Relaxed structures: bilayer SiP2S6

The layers stand free in vacuum.

One layer alone (2 P, 6 S and 1 Si atoms), relaxed in r2SCAN+rVV10:
9
Lattice="5.8129 0 0 -2.9064 5.0341 0 0 0 25.92" pbc="T T F"
S 3.837 0.17 14.585
S 1.136 1.626 14.585
S 3.747 3.237 14.585
P 0 0 15.054
Si 2.906 1.678 16.13
P 0 0 17.204
S 1.976 0.171 17.673
S 4.677 1.626 17.673
S 2.066 3.238 17.673
